Relaxed structures: F-43m ZnTe(111)B on R-3c Ga2O3(0001)

4 cells of ZnTe(111)B on 3 of Ga2O3(0001), with [1-10] along [10-10]; the film is strained by +0.3% and +0.3% in the plane and −0.1% along its normal. The learned potential PET-MAD placed the film on the substrate, for up to three pairs of terminations. DFT then relaxed up to 6 Å on each side of the interface, with the rest of the substrate held and the rest of the film rigid, and the same atoms of each slab alone.

The strained slab of F-43m ZnTe(111)B alone (28 Te and 28 Zn atoms), relaxed in r2SCAN+rVV10:
56
Lattice="0 8.6351 0 -7.4782 -4.3175 0 0 0 34.56" pbc="T T F"
Te -4.992 1.444 6.556
Te -5.045 -2.875 6.706
Te -1.216 -0.652 6.709
Te -1.232 3.56 6.705
Zn -2.496 5.771 7.267
Zn -3.842 -0.554 7.711
Zn -7.298 1.442 7.71
Zn -3.843 3.441 7.71
Zn -0.008 1.45 7.903
Te -3.746 -0.706 10.366
Te -7.474 1.446 10.366
Te -3.747 3.598 10.364
Te -0.003 1.447 10.47
Zn -6.236 -0.715 11.259
Zn -2.497 1.444 11.259
Zn -6.236 3.603 11.259
Zn -2.497 5.761 11.259
Te -6.236 -0.713 13.899
Te -2.497 1.445 13.899
Te -6.236 3.604 13.899
Te -2.497 5.763 13.899
Zn -4.989 -2.874 14.768
Zn -1.25 -0.715 14.768
Zn -4.989 1.444 14.768
Zn -1.25 3.603 14.768
Te -4.99 -2.872 17.407
Te -1.25 -0.713 17.407
Te -4.99 1.445 17.407
Te -1.25 3.604 17.407
Zn -3.743 -0.715 18.276
Zn -0.004 1.444 18.276
Zn -3.743 3.603 18.276
Zn -0.004 5.761 18.276
Te -3.743 -0.713 20.915
Te -0.004 1.445 20.915
Te -3.743 3.604 20.915
Te -0.004 5.763 20.915
Zn -6.236 -0.715 21.784
Zn -2.497 1.444 21.784
Zn -6.236 3.603 21.784
Zn -2.497 5.761 21.784
Te -6.244 -0.722 24.41
Te -2.495 1.443 24.41
Te -6.244 3.608 24.41
Te -2.501 5.76 24.435
Zn -4.993 1.442 25.245
Zn -5.002 -2.875 25.33
Zn -1.249 -0.709 25.327
Zn -1.25 3.592 25.331
Te -5.003 1.44 27.922
Te -5.237 -2.877 27.98
Zn -3.667 -0.878 28.008
Te -1.148 -0.517 27.976
Te -1.147 3.398 27.981
Zn -3.666 3.758 28.004
Zn -0.2 5.758 28.006

The interface (48 Ga, 72 O, 28 Te and 28 Zn atoms), relaxed in r2SCAN+rVV10:
176
Lattice="0 8.6351 0 -7.4782 -4.3175 0 0 0 57.6" pbc="T T F"
Ga -2.493 -1.439 6.836
Ga -4.986 2.878 6.836
Ga 0 2.878 6.836
O -5.712 -1.377 6.97
O -3.431 0.06 6.971
O -5.817 1.317 6.971
O -0.831 1.317 6.971
O -3.219 2.94 6.97
O -5.924 4.377 6.971
O -0.939 4.377 6.971
O -3.324 5.635 6.971
O -0.726 7.258 6.97
Ga -4.987 -2.879 7.86
Ga -2.494 1.438 7.86
Ga -0.001 5.756 7.86
Ga -4.986 0 8.213
Ga -0.001 0 8.213
Ga -2.493 4.318 8.213
O -6.526 -2.884 9.211
O -4.22 -1.541 9.21
O -6.703 0.106 9.21
O -1.718 0.107 9.21
O -4.033 1.434 9.211
O -6.713 2.776 9.21
O -1.727 2.776 9.21
O -4.21 4.424 9.21
O -1.54 5.751 9.211
Ga -2.494 -1.439 10.066
Ga -4.986 2.879 10.066
Ga -0.001 2.879 10.066
Ga -4.986 -2.878 10.629
Ga -2.493 1.44 10.629
Ga 0 5.757 10.629
O -5.966 -1.439 11.46
O -3.249 -0.129 11.46
O -5.742 1.568 11.46
O -0.756 1.568 11.46
O -3.473 2.878 11.46
O -5.742 4.188 11.46
O -0.756 4.188 11.46
O -3.249 5.886 11.46
O -0.98 7.196 11.46
Ga -4.986 0 12.285
Ga 0 0 12.285
Ga -2.493 4.318 12.285
Ga -2.493 -1.439 12.873
Ga -4.986 2.878 12.873
Ga 0 2.878 12.873
O -6.722 -3.008 13.697
O -4.229 -1.31 13.697
O -6.498 0 13.697
O -1.513 0 13.697
O -4.229 1.31 13.697
O -6.722 3.008 13.697
O -1.736 3.008 13.697
O -4.005 4.318 13.697
O -1.736 5.628 13.697
Ga -4.986 -2.878 14.521
Ga -2.493 1.439 14.521
Ga 0 5.757 14.521
Ga -4.986 0 15.11
Ga 0 0 15.11
Ga -2.493 4.318 15.11
O -5.742 -1.568 15.934
O -3.249 0.129 15.934
O -5.966 1.439 15.934
O -0.98 1.439 15.934
O -3.249 2.749 15.934
O -5.742 4.447 15.934
O -0.756 4.447 15.934
O -3.473 5.757 15.934
O -0.756 7.067 15.934
Ga -2.493 -1.439 16.758
Ga -4.986 2.878 16.758
Ga 0 2.878 16.758
Ga -4.986 -2.878 17.347
Ga -2.493 1.439 17.347
Ga 0 5.757 17.347
O -6.721 -2.753 18.162
O -4.009 -1.438 18.16
O -6.713 -0.131 18.163
O -1.728 -0.135 18.158
O -4.234 1.563 18.158
O -6.506 2.889 18.168
O -1.512 2.882 18.159
O -4.226 4.192 18.168
O -1.744 5.873 18.169
Ga -4.981 0.001 18.985
Ga -0.003 0.009 18.992
Ga -2.493 4.304 18.993
Ga -2.49 7.182 19.541
Ga -7.472 -1.435 19.559
Ga -4.996 2.88 19.563
O -5.75 -1.35 20.421
O -3.443 -0.01 20.385
O -5.773 1.323 20.393
O -0.77 1.327 20.388
O -3.257 2.993 20.384
O -5.937 4.33 20.425
O -0.951 4.326 20.41
O -3.274 5.66 20.444
O -0.77 7.285 20.419
Ga -4.997 -2.885 21.44
Ga -7.473 1.435 21.403
Ga -2.493 1.441 21.353
Ga -4.993 -0.013 21.733
Ga -7.463 4.322 21.753
Ga -2.505 4.311 21.754
O -1.671 0.125 22.583
O -4.038 1.368 22.563
O -1.784 2.8 22.611
O -6.564 -2.925 22.681
O -4.266 -1.497 22.672
O -6.638 0.129 22.65
O -6.746 2.818 22.658
O -4.159 4.42 22.673
O -1.554 5.68 22.666
Ga -2.49 7.19 22.686
Ga -4.974 2.845 22.902
Ga -0.025 2.9 22.861
Te -0.94 -0.539 25.658
Te -4.788 1.844 25.737
Te -0.792 3.896 25.697
Zn -3.157 0.1 26.742
Zn -0.275 1.649 26.836
Zn -7.212 1.75 26.808
Zn -3.072 3.424 26.787
Te -3.461 -0.442 29.32
Te -7.141 -2.639 29.381
Te -7.173 1.705 29.418
Te -3.401 3.901 29.354
Zn -5.94 -0.448 30.23
Zn -2.182 1.702 30.233
Zn -5.898 3.83 30.229
Zn -2.174 6.064 30.23
Te -5.914 -0.454 32.871
Te -2.175 1.705 32.871
Te -5.914 3.864 32.871
Te -2.175 6.022 32.871
Zn -4.668 -2.614 33.74
Zn -0.929 -0.456 33.74
Zn -4.668 1.703 33.74
Zn -0.929 3.862 33.74
Te -4.668 -2.613 36.379
Te -0.929 -0.454 36.379
Te -4.668 1.705 36.379
Te -0.929 3.863 36.379
Zn -7.16 -2.614 37.248
Zn -3.421 -0.455 37.248
Zn -7.16 1.703 37.248
Zn -3.421 3.862 37.248
Te -7.16 -2.613 39.888
Te -3.421 -0.454 39.888
Te -7.16 1.705 39.888
Te -3.421 3.864 39.888
Zn -5.914 -0.455 40.756
Zn -2.175 1.703 40.756
Zn -5.914 3.862 40.756
Zn -2.175 6.021 40.756
Te -5.914 -0.454 43.396
Te -2.175 1.705 43.396
Te -5.914 3.864 43.396
Te -2.175 6.022 43.396
Zn -4.674 -2.613 44.241
Zn -0.923 -0.449 44.229
Zn -4.666 1.704 44.208
Zn -0.923 3.857 44.224
Te -4.827 -2.616 46.942
Te -0.852 -0.327 46.92
Te -4.667 1.699 46.944
Te -0.857 3.735 46.904
Zn -7.258 1.7 47.149
Zn -3.37 -0.545 47.162
Zn -3.371 3.944 47.154
Zn -7.176 -2.605 48.388
Te -7.369 -2.499 50.781

The strained slab of F-43m ZnTe(111)B alone (28 Te and 28 Zn atoms), relaxed in r2SCAN+rVV10:
56
Lattice="0 8.6351 0 -7.4782 -4.3175 0 0 0 38.4" pbc="T T F"
Te -4.734 1.682 6.641
Te -0.898 3.903 6.64
Te -0.906 8.107 6.641
Zn -7.164 1.687 7.734
Zn -3.13 0.039 7.79
Zn -0.28 1.685 7.783
Zn -3.127 3.329 7.782
Te -7.149 -2.636 10.337
Te -3.435 -0.492 10.34
Te -3.434 3.854 10.337
Te -7.165 1.682 10.36
Zn -5.933 -0.46 11.208
Zn -2.18 1.679 11.217
Zn -5.931 3.819 11.208
Zn -2.157 5.995 11.208
Te -5.918 -0.484 13.85
Te -2.179 1.674 13.85
Te -5.918 3.833 13.85
Te -2.179 5.992 13.85
Zn -4.671 -2.645 14.719
Zn -0.932 -0.486 14.719
Zn -4.671 1.673 14.719
Zn -0.932 3.832 14.719
Te -4.671 -2.643 17.358
Te -0.932 -0.484 17.358
Te -4.671 1.674 17.358
Te -0.932 3.833 17.358
Zn -7.164 -2.645 18.227
Zn -3.425 -0.486 18.227
Zn -7.164 1.673 18.227
Zn -3.425 3.832 18.227
Te -7.164 -2.643 20.866
Te -3.425 -0.484 20.866
Te -7.164 1.674 20.866
Te -3.425 3.833 20.866
Zn -5.918 -0.486 21.735
Zn -2.179 1.673 21.735
Zn -5.918 3.832 21.735
Zn -2.179 5.99 21.735
Te -5.918 -0.484 24.375
Te -2.179 1.674 24.375
Te -5.918 3.833 24.375
Te -2.179 5.992 24.375
Zn -4.678 -2.644 25.22
Zn -0.927 -0.479 25.208
Zn -4.669 1.673 25.187
Zn -0.927 3.827 25.203
Te -4.83 -2.647 27.921
Te -0.856 -0.357 27.899
Te -4.671 1.668 27.922
Te -0.86 3.705 27.883
Zn -3.374 -0.576 28.141
Zn -7.261 1.669 28.127
Zn -3.375 3.914 28.132
Zn -7.18 -2.636 29.366
Te -7.373 -2.53 31.76
